Relaxed structures: amorphous Ti0.7Sr0.3O1.7 on 4H-SiC

The learned potential PET-MAD made the insulator by melting and quenching. DFT then relaxed each cell, the stacks only partly.

A periodic stack with two interfaces, and hydrogen caps where the channel is cut (C120H24O73Si120Sr11Ti25), relaxed in r2SCAN:
373
Lattice="9.2284 5.328 0 -9.2284 5.328 0 0 0 45.0331" pbc="T T T"
Si 0.023 0.038 -0.001
Si -1.52 2.655 0.016
Si 1.549 2.673 0.012
Si 1.56 7.984 0.034
Si -4.589 2.669 0.082
Si 3.096 5.328 0.058
C -3.054 1.772 0.64
C 1.567 4.433 0.643
C -7.678 4.45 0.597
C -1.524 4.454 0.557
C 4.639 4.459 0.644
C -6.134 7.106 0.577
C -3.064 7.107 0.59
C 0.023 7.092 0.613
C -1.513 9.765 0.566
C 0.021 1.794 0.651
C -4.596 4.44 0.657
C 3.1 7.103 0.66
Si 0.004 1.779 2.526
Si -7.69 4.442 2.506
Si -4.609 4.442 2.527
Si -1.537 4.446 2.486
Si 1.542 4.438 2.523
Si 4.621 4.444 2.521
Si -6.149 7.103 2.497
Si -3.073 7.103 2.489
Si 0.001 7.099 2.5
Si 3.08 7.101 2.535
Si 6.157 7.1 2.524
Si -1.534 9.764 2.486
C -1.538 0.888 3.142
C 1.538 0.888 3.142
C -6.152 3.552 3.142
C -3.076 3.552 3.142
C 0 3.552 3.142
C 3.076 3.552 3.142
C 6.152 3.552 3.142
C -4.614 6.216 3.142
C -1.538 6.216 3.142
C 1.538 6.216 3.142
C 4.614 6.216 3.142
C 0 8.88 3.142
Si -1.538 0.888 5.036
Si 1.538 0.888 5.036
Si -6.152 3.552 5.036
Si -3.076 3.552 5.036
Si 0 3.552 5.036
Si 3.076 3.552 5.036
Si 6.152 3.552 5.036
Si -4.614 6.216 5.036
Si -1.538 6.216 5.036
Si 1.538 6.216 5.036
Si 4.614 6.216 5.036
Si 0 8.88 5.036
C -3.076 1.776 5.666
C 0 1.776 5.666
C 3.076 1.776 5.666
C -7.69 4.44 5.666
C -4.614 4.44 5.666
C -1.538 4.44 5.666
C 1.538 4.44 5.666
C 4.614 4.44 5.666
C 7.69 4.44 5.666
C -3.076 7.104 5.666
C 0 7.104 5.666
C 3.076 7.104 5.666
Si -3.076 1.776 7.554
Si 0 1.776 7.554
Si 3.076 1.776 7.554
Si -7.69 4.44 7.554
Si -4.614 4.44 7.554
Si -1.538 4.44 7.554
Si 1.538 4.44 7.554
Si 4.614 4.44 7.554
Si 7.69 4.44 7.554
Si -3.076 7.104 7.554
Si 0 7.104 7.554
Si 3.076 7.104 7.554
C 0 0 8.178
C -4.614 2.664 8.178
C -1.538 2.664 8.178
C 1.538 2.664 8.178
C 4.614 2.664 8.178
C -6.152 5.328 8.178
C -3.076 5.328 8.178
C 0 5.328 8.178
C 3.076 5.328 8.178
C 6.152 5.328 8.178
C -1.538 7.992 8.178
C 1.538 7.992 8.178
Si 0 0 10.071
Si -4.614 2.664 10.071
Si -1.538 2.664 10.071
Si 1.538 2.664 10.071
Si 4.614 2.664 10.071
Si -6.152 5.328 10.071
Si -3.076 5.328 10.071
Si 0 5.328 10.071
Si 3.076 5.328 10.071
Si 6.152 5.328 10.071
Si -1.538 7.992 10.071
Si 1.538 7.992 10.071
C -3.076 1.776 10.702
C 0 1.776 10.702
C 3.076 1.776 10.702
C -7.69 4.44 10.702
C -4.614 4.44 10.702
C -1.538 4.44 10.702
C 1.538 4.44 10.702
C 4.614 4.44 10.702
C 7.69 4.44 10.702
C -3.076 7.104 10.702
C 0 7.104 10.702
C 3.076 7.104 10.702
H -3.076 1.776 11.772
H 0 1.776 11.772
H 3.076 1.776 11.772
H -7.69 4.44 11.772
H -4.614 4.44 11.772
H -1.538 4.44 11.772
H 1.538 4.44 11.772
H 4.614 4.44 11.772
H 7.69 4.44 11.772
H -3.076 7.104 11.772
H 0 7.104 11.772
H 3.076 7.104 11.772
H -3.076 1.776 15.632
H 0 1.776 15.632
H 3.076 1.776 15.632
H -7.69 4.44 15.632
H -4.614 4.44 15.632
H -1.538 4.44 15.632
H 1.538 4.44 15.632
H 4.614 4.44 15.632
H 7.69 4.44 15.632
H -3.076 7.104 15.632
H 0 7.104 15.632
H 3.076 7.104 15.632
C -3.076 1.776 16.702
C 0 1.776 16.702
C 3.076 1.776 16.702
C -7.69 4.44 16.702
C -4.614 4.44 16.702
C -1.538 4.44 16.702
C 1.538 4.44 16.702
C 4.614 4.44 16.702
C 7.69 4.44 16.702
C -3.076 7.104 16.702
C 0 7.104 16.702
C 3.076 7.104 16.702
Si 0 0 17.333
Si -4.614 2.664 17.333
Si -1.538 2.664 17.333
Si 1.538 2.664 17.333
Si 4.614 2.664 17.333
Si -6.152 5.328 17.333
Si -3.076 5.328 17.333
Si 0 5.328 17.333
Si 3.076 5.328 17.333
Si 6.152 5.328 17.333
Si -1.538 7.992 17.333
Si 1.538 7.992 17.333
C 0 0 19.227
C -4.614 2.664 19.227
C -1.538 2.664 19.227
C 1.538 2.664 19.227
C 4.614 2.664 19.227
C -6.152 5.328 19.227
C -3.076 5.328 19.227
C 0 5.328 19.227
C 3.076 5.328 19.227
C 6.152 5.328 19.227
C -1.538 7.992 19.227
C 1.538 7.992 19.227
Si -3.076 1.776 19.85
Si 0 1.776 19.85
Si 3.076 1.776 19.85
Si -7.69 4.44 19.85
Si -4.614 4.44 19.85
Si -1.538 4.44 19.85
Si 1.538 4.44 19.85
Si 4.614 4.44 19.85
Si 7.69 4.44 19.85
Si -3.076 7.104 19.85
Si 0 7.104 19.85
Si 3.076 7.104 19.85
C -3.076 1.776 21.738
C 0 1.776 21.738
C 3.076 1.776 21.738
C -7.69 4.44 21.738
C -4.614 4.44 21.738
C -1.538 4.44 21.738
C 1.538 4.44 21.738
C 4.614 4.44 21.738
C 7.69 4.44 21.738
C -3.076 7.104 21.738
C 0 7.104 21.738
C 3.076 7.104 21.738
Si -1.538 0.888 22.369
Si 1.538 0.888 22.369
Si -6.152 3.552 22.369
Si -3.076 3.552 22.369
Si 0 3.552 22.369
Si 3.076 3.552 22.369
Si 6.152 3.552 22.369
Si -4.614 6.216 22.369
Si -1.538 6.216 22.369
Si 1.538 6.216 22.369
Si 4.614 6.216 22.369
Si 0 8.88 22.369
C -1.538 0.888 24.262
C 1.538 0.888 24.262
C -6.152 3.552 24.262
C -3.076 3.552 24.262
C 0 3.552 24.262
C 3.076 3.552 24.262
C 6.152 3.552 24.262
C -4.614 6.216 24.262
C -1.538 6.216 24.262
C 1.538 6.216 24.262
C 4.614 6.216 24.262
C 0 8.88 24.262
Si -3.078 1.781 24.905
Si 0.002 1.777 24.904
Si -4.625 4.43 24.862
Si -1.54 4.435 24.892
Si 1.527 4.439 24.927
Si 4.609 4.437 24.923
Si 7.69 4.446 24.866
Si -6.151 7.101 24.877
Si -3.072 7.097 24.904
Si -0.001 7.106 24.905
Si 3.07 7.103 24.887
Si 1.533 9.765 24.879
C -4.669 4.404 26.722
C 7.674 4.468 26.726
C -6.151 7.086 26.742
C -3.09 1.791 26.821
C 0.002 1.775 26.818
C -1.566 4.424 26.767
C -3.07 7.077 26.822
C -0.016 7.126 26.802
C 3.048 7.095 26.761
C 1.514 9.763 26.762
C 1.493 4.435 26.852
C 4.594 4.431 26.872
Si -3.138 5.244 27.348
Si -6.177 5.311 27.338
Si 1.571 2.632 27.435
Si -1.531 2.675 27.439
Si 3.023 5.348 27.438
Si 6.157 5.342 27.406
Si -4.627 7.939 27.436
Si -1.544 8.049 27.376
Si 1.527 7.996 27.424
Si 4.564 7.973 27.401
Si -0.013 10.647 27.369
Si -0.088 5.359 27.48
O -3.366 4.977 28.952
O -6.205 5.267 29.009
O 6.369 5.376 29.048
O -1.584 8.344 29.008
O -0.015 10.521 29.042
O 1.793 2.5 29.059
O -1.433 2.693 29.087
O -0.313 5.455 29.067
O 2.902 5.541 29.076
O -4.671 7.703 29.054
O 4.419 7.975 29.058
O 1.625 8.102 29.066
Ti 7.594 4.572 30.147
Ti -4.658 4.301 30.237
Ti -6.025 7.031 30.239
Sr -2.269 6.528 30.319
Ti 3.051 6.926 30.336
Ti 1.379 9.755 30.283
Sr 1.036 4.241 30.58
Ti -1.943 2.579 30.84
O -4.724 5.942 31.11
O 2.963 8.84 31.083
O -7.4 5.954 31.167
O 3.31 3.237 31.332
O -3.43 3.544 31.331
O -0.124 9.251 31.269
O 4.357 5.949 31.363
O 1.727 6.403 31.437
O -2.812 8.937 31.422
O 7.523 6.184 31.504
O -0.827 3.386 31.924
Ti 4.662 4.294 31.938
O -0.912 6.741 32.281
Ti -1.433 8.383 32.897
Ti 1.031 6.853 33.163
Ti -1.441 1.115 33.486
Sr -6.774 4.615 33.558
O 4.427 4.034 33.742
O 7.234 4.772 33.799
Sr -1.703 4.881 33.824
O 0.117 8.496 33.842
O 2.459 7.53 33.95
O -2.685 7.375 34.034
O -2.647 2.412 34.173
O 0.639 5.503 34.261
O 0.081 1.145 34.364
Ti -4.094 8.128 34.894
O -4.622 4.398 34.99
Ti -3.66 2.996 35.614
O -5.401 7.032 35.563
Sr -0.715 9.506 35.911
O -7.096 5.031 36.118
Sr 2.035 6.407 36.053
O 4.494 6.896 36.2
O 5.943 3.691 36.255
O -2.202 4.04 36.32
Sr 1.285 2.028 36.499
Ti -5.436 5.377 36.605
O 7.144 6.23 36.573
Ti 5.035 5.232 36.857
O 3.423 4.544 37.127
O 0.368 7.663 37.281
O -4.587 3.898 37.534
O -3.6 6.223 37.615
Ti -2.848 4.655 37.925
Ti 7.385 6.248 38.279
O -6.34 6.406 38.342
O -0.278 2.201 38.549
O -0.746 10.056 38.462
O 5.616 5.423 38.573
Ti 0.3 8.542 38.818
O -2.722 2.597 38.88
Sr 4.674 2.794 39.049
O 2.036 9.2 39.175
O -1.524 4.843 39.294
Sr 4.149 7.508 39.291
Ti -1.16 3.128 39.823
Ti -6.672 5.479 39.875
O -0.471 7.767 40.191
O -5.002 5.721 40.716
O 1.229 0.852 40.97
O 5.851 3.628 41.002
O -1.469 1.435 41.109
O 0.192 3.547 41.216
O 3.124 3.811 41.238
O 1.829 6.15 41.266
O 3.324 8.681 41.346
O -3.173 3.515 41.363
O 4.704 6.312 41.454
Sr -1.397 6.034 41.709
Sr -1.124 9.531 41.696
Ti 1.639 4.504 42.08
Ti 0.215 1.755 42.219
Ti -3.027 1.925 42.188
Ti 4.726 4.28 42.153
Ti -4.707 4.621 42.203
Ti 2.953 7.188 42.311
O -3.253 5.286 43.34
O 6.119 5.389 43.349
O -1.444 7.878 43.346
O 0.073 0.266 43.383
O -1.523 2.479 43.407
O -4.566 2.664 43.448
O 1.429 2.733 43.369
O 4.647 2.911 43.406
O -5.966 5.224 43.394
O 0.244 5.237 43.367
O 3.075 5.352 43.415
O 1.724 7.918 43.442
Si -1.507 7.963 44.947
Si 4.641 2.697 45.014
Si -6.116 5.314 45.025
Si -3.093 5.336 44.986
Si 0.057 5.322 44.99
Si 6.172 5.33 45.014

A periodic stack with two interfaces, and hydrogen caps where the channel is cut (C120H24O73Si120Sr11Ti25), relaxed in r2SCAN:
373
Lattice="9.2284 5.328 0 -9.2284 5.328 0 0 0 44.8931" pbc="T T T"
Si 1.565 2.64 0.044
Si -1.544 2.658 0
Si 3.091 5.288 0.012
Si 9.217 5.328 0.029
Si 1.527 7.962 0.026
Si -6.119 5.328 0.055
Si -4.59 7.983 0.055
C 0.017 1.767 0.625
C -4.605 4.429 0.617
C -1.524 4.442 0.61
C 1.53 4.427 0.582
C 4.625 4.433 0.631
C -3.072 7.076 0.609
C 0.011 7.077 0.616
C 3.049 7.06 0.619
C 6.134 7.11 0.617
C -1.541 9.749 0.572
C 1.545 9.756 0.622
C -6.133 7.095 0.656
Si 0.002 1.774 2.517
Si -4.606 4.438 2.505
Si -1.536 4.444 2.495
Si 1.531 4.441 2.5
Si 4.618 4.443 2.513
Si -6.147 7.101 2.535
Si -3.074 7.097 2.501
Si 0.002 7.095 2.502
Si 3.071 7.09 2.511
Si 6.147 7.106 2.491
Si -1.54 9.764 2.483
Si 1.538 9.763 2.52
C -1.538 0.888 3.142
C 1.538 0.888 3.142
C -6.152 3.552 3.142
C -3.076 3.552 3.142
C 0 3.552 3.142
C 3.076 3.552 3.142
C 6.152 3.552 3.142
C -4.614 6.216 3.142
C -1.538 6.216 3.142
C 1.538 6.216 3.142
C 4.614 6.216 3.142
C 0 8.88 3.142
Si -1.538 0.888 5.036
Si 1.538 0.888 5.036
Si -6.152 3.552 5.036
Si -3.076 3.552 5.036
Si 0 3.552 5.036
Si 3.076 3.552 5.036
Si 6.152 3.552 5.036
Si -4.614 6.216 5.036
Si -1.538 6.216 5.036
Si 1.538 6.216 5.036
Si 4.614 6.216 5.036
Si 0 8.88 5.036
C -3.076 1.776 5.666
C 0 1.776 5.666
C 3.076 1.776 5.666
C -7.69 4.44 5.666
C -4.614 4.44 5.666
C -1.538 4.44 5.666
C 1.538 4.44 5.666
C 4.614 4.44 5.666
C 7.69 4.44 5.666
C -3.076 7.104 5.666
C 0 7.104 5.666
C 3.076 7.104 5.666
Si -3.076 1.776 7.554
Si 0 1.776 7.554
Si 3.076 1.776 7.554
Si -7.69 4.44 7.554
Si -4.614 4.44 7.554
Si -1.538 4.44 7.554
Si 1.538 4.44 7.554
Si 4.614 4.44 7.554
Si 7.69 4.44 7.554
Si -3.076 7.104 7.554
Si 0 7.104 7.554
Si 3.076 7.104 7.554
C 0 0 8.178
C -4.614 2.664 8.178
C -1.538 2.664 8.178
C 1.538 2.664 8.178
C 4.614 2.664 8.178
C -6.152 5.328 8.178
C -3.076 5.328 8.178
C 0 5.328 8.178
C 3.076 5.328 8.178
C 6.152 5.328 8.178
C -1.538 7.992 8.178
C 1.538 7.992 8.178
Si 0 0 10.071
Si -4.614 2.664 10.071
Si -1.538 2.664 10.071
Si 1.538 2.664 10.071
Si 4.614 2.664 10.071
Si -6.152 5.328 10.071
Si -3.076 5.328 10.071
Si 0 5.328 10.071
Si 3.076 5.328 10.071
Si 6.152 5.328 10.071
Si -1.538 7.992 10.071
Si 1.538 7.992 10.071
C -3.076 1.776 10.702
C 0 1.776 10.702
C 3.076 1.776 10.702
C -7.69 4.44 10.702
C -4.614 4.44 10.702
C -1.538 4.44 10.702
C 1.538 4.44 10.702
C 4.614 4.44 10.702
C 7.69 4.44 10.702
C -3.076 7.104 10.702
C 0 7.104 10.702
C 3.076 7.104 10.702
H -3.076 1.776 11.772
H 0 1.776 11.772
H 3.076 1.776 11.772
H -7.69 4.44 11.772
H -4.614 4.44 11.772
H -1.538 4.44 11.772
H 1.538 4.44 11.772
H 4.614 4.44 11.772
H 7.69 4.44 11.772
H -3.076 7.104 11.772
H 0 7.104 11.772
H 3.076 7.104 11.772
H -3.076 1.776 15.632
H 0 1.776 15.632
H 3.076 1.776 15.632
H -7.69 4.44 15.632
H -4.614 4.44 15.632
H -1.538 4.44 15.632
H 1.538 4.44 15.632
H 4.614 4.44 15.632
H 7.69 4.44 15.632
H -3.076 7.104 15.632
H 0 7.104 15.632
H 3.076 7.104 15.632
C -3.076 1.776 16.702
C 0 1.776 16.702
C 3.076 1.776 16.702
C -7.69 4.44 16.702
C -4.614 4.44 16.702
C -1.538 4.44 16.702
C 1.538 4.44 16.702
C 4.614 4.44 16.702
C 7.69 4.44 16.702
C -3.076 7.104 16.702
C 0 7.104 16.702
C 3.076 7.104 16.702
Si 0 0 17.333
Si -4.614 2.664 17.333
Si -1.538 2.664 17.333
Si 1.538 2.664 17.333
Si 4.614 2.664 17.333
Si -6.152 5.328 17.333
Si -3.076 5.328 17.333
Si 0 5.328 17.333
Si 3.076 5.328 17.333
Si 6.152 5.328 17.333
Si -1.538 7.992 17.333
Si 1.538 7.992 17.333
C 0 0 19.227
C -4.614 2.664 19.227
C -1.538 2.664 19.227
C 1.538 2.664 19.227
C 4.614 2.664 19.227
C -6.152 5.328 19.227
C -3.076 5.328 19.227
C 0 5.328 19.227
C 3.076 5.328 19.227
C 6.152 5.328 19.227
C -1.538 7.992 19.227
C 1.538 7.992 19.227
Si -3.076 1.776 19.85
Si 0 1.776 19.85
Si 3.076 1.776 19.85
Si -7.69 4.44 19.85
Si -4.614 4.44 19.85
Si -1.538 4.44 19.85
Si 1.538 4.44 19.85
Si 4.614 4.44 19.85
Si 7.69 4.44 19.85
Si -3.076 7.104 19.85
Si 0 7.104 19.85
Si 3.076 7.104 19.85
C -3.076 1.776 21.738
C 0 1.776 21.738
C 3.076 1.776 21.738
C -7.69 4.44 21.738
C -4.614 4.44 21.738
C -1.538 4.44 21.738
C 1.538 4.44 21.738
C 4.614 4.44 21.738
C 7.69 4.44 21.738
C -3.076 7.104 21.738
C 0 7.104 21.738
C 3.076 7.104 21.738
Si -1.538 0.888 22.369
Si 1.538 0.888 22.369
Si -6.152 3.552 22.369
Si -3.076 3.552 22.369
Si 0 3.552 22.369
Si 3.076 3.552 22.369
Si 6.152 3.552 22.369
Si -4.614 6.216 22.369
Si -1.538 6.216 22.369
Si 1.538 6.216 22.369
Si 4.614 6.216 22.369
Si 0 8.88 22.369
C -1.538 0.888 24.262
C 1.538 0.888 24.262
C -6.152 3.552 24.262
C -3.076 3.552 24.262
C 0 3.552 24.262
C 3.076 3.552 24.262
C 6.152 3.552 24.262
C -4.614 6.216 24.262
C -1.538 6.216 24.262
C 1.538 6.216 24.262
C 4.614 6.216 24.262
C 0 8.88 24.262
Si -3.068 1.775 24.892
Si -0.01 1.764 24.912
Si 3.074 1.776 24.881
Si -7.688 4.448 24.907
Si -1.542 4.443 24.893
Si 1.542 4.431 24.87
Si 4.616 4.439 24.892
Si -4.603 4.451 24.922
Si 7.687 4.453 24.895
Si -3.08 7.103 24.918
Si -0.001 7.106 24.87
Si 3.069 7.104 24.867
C 3.065 1.788 26.749
C -0.001 7.113 26.747
C 3.057 7.109 26.744
C -0.034 1.75 26.817
C -3.07 1.79 26.777
C 1.548 4.418 26.753
C -7.677 4.457 26.816
C -1.526 4.463 26.771
C 4.613 4.45 26.794
C 7.676 4.472 26.789
C -4.58 4.473 26.875
C -3.09 7.123 26.863
Si 0.03 5.324 27.318
Si 4.609 7.99 27.314
Si 1.502 2.631 27.363
Si 4.561 2.682 27.419
Si 3.055 5.33 27.359
Si 6.14 5.357 27.424
Si -1.525 8.032 27.367
Si 1.531 7.998 27.36
Si -1.542 2.708 27.477
Si -6.145 5.376 27.468
Si -2.991 5.354 27.533
Si -0.004 10.624 27.489
O 0.177 5.273 28.949
O 1.464 2.48 29
O 3.084 5.411 29.01
O 4.526 7.837 28.958
O 1.424 8.005 29.027
O -1.396 8.148 28.985
O 4.361 2.708 29.095
O -1.571 2.855 29.069
O 5.997 5.459 29.115
O -6.097 5.577 29.088
O -0.028 10.375 29.146
O -2.737 5.441 29.217
Ti 4.447 6.242 29.854
Ti 2.858 2.094 30.082
Ti 0.132 8.62 30.091
Ti -0.974 5.258 30.274
Sr -4.71 4.175 30.688
Sr -3.014 7.666 30.684
Sr -1.242 1.315 30.779
O -0.57 6.915 30.998
O 2.361 3.351 31.337
O 4.349 6.963 31.459
O -5.984 6.253 31.579
O 1.16 9.274 31.589
O -0.491 4.229 31.688
O -2.823 2.955 32.014
O -1.848 9.356 31.955
O -3.294 5.52 32.299
O 0.661 1.533 32.485
Ti -7.448 5.336 32.622
Ti 1.249 3.763 32.728
O -4.138 8.058 32.803
O 1.707 5.533 32.933
Ti -4.619 6.331 33.226
Ti 5.287 7.182 33.217
Ti -2.043 4.146 33.298
Ti 6.222 4.158 33.342
O 4.777 5.31 33.339
O 7.089 6.18 33.531
O -5.948 4.931 33.608
Sr 0.323 7.511 33.636
O -0.469 3.215 33.985
Ti -0.533 1.369 34.135
O -8.589 5.027 34.147
O 3.698 7.345 34.156
O 2.345 3.509 34.263
Ti 3.01 5.517 34.341
O -1.443 5.846 34.269
O -3.217 3.325 34.387
O -4.143 6.306 35.015
O -2.651 8.855 35.022
O 1.77 6.054 35.565
Ti -2.434 6.313 35.742
O 2.134 1.273 35.79
Sr -5.089 4.063 35.926
O 3.984 4.612 35.867
O -0.578 0.999 35.987
O 0.237 8.652 36.036
Ti -8.385 5.224 36.063
Ti 2.719 2.961 36.162
Ti 5.549 3.806 36.632
O -2.454 4.957 36.788
O -2.14 7.588 37.228
O 1.644 3.765 37.341
O 3.487 7.326 37.294
O 4.264 2.644 37.364
Ti 2.261 5.986 37.393
O -7.348 4.761 37.556
Ti -0.383 8.108 37.629
O 6.191 4.859 37.849
O 0.698 6.663 38.168
Sr -0.912 3.851 38.389
O -4.603 4.239 38.449
O -2.712 2.125 38.601
O -0.47 9.584 38.638
Ti 4.645 7.84 38.723
O 3.127 5.188 38.851
Ti 7.497 5.875 38.891
O -0.006 1.471 38.995
Ti -7.822 5.577 39.115
Sr -3.931 6.401 39.129
O 2.659 1.535 39.29
Ti 2.926 3.469 39.434
O 3.984 7.505 40.307
O 7.266 5.719 40.575
O 4.272 3.258 40.651
O -2.096 6.7 40.715
O 1.819 3.839 40.824
O -7.735 4.698 40.77
O -1.444 4.091 40.857
Sr 2.106 6.506 41.407
Sr 0.001 2.191 41.617
Sr -2.628 8.955 41.689
Sr -3.288 2.178 41.831
Ti -1.63 5.52 42.001
Ti 3.159 3.453 42.337
Ti -7.61 4.493 42.569
O -0.024 5.367 43.129
O 3.078 5.077 43.193
O -3.011 5.223 43.198
O -9.079 5.354 43.237
O 6.085 5.378 43.22
O -1.49 7.729 43.249
O 1.497 8.097 43.224
O -1.471 2.64 43.303
O 1.775 2.633 43.263
O 4.536 2.718 43.279
O -6.217 5.358 43.279
O 4.291 7.977 43.285
Si -0.01 5.323 44.797
Si 6.146 5.35 44.818
Si -1.523 7.937 44.834
Si 4.563 7.976 44.849
Si -3.067 5.293 44.851
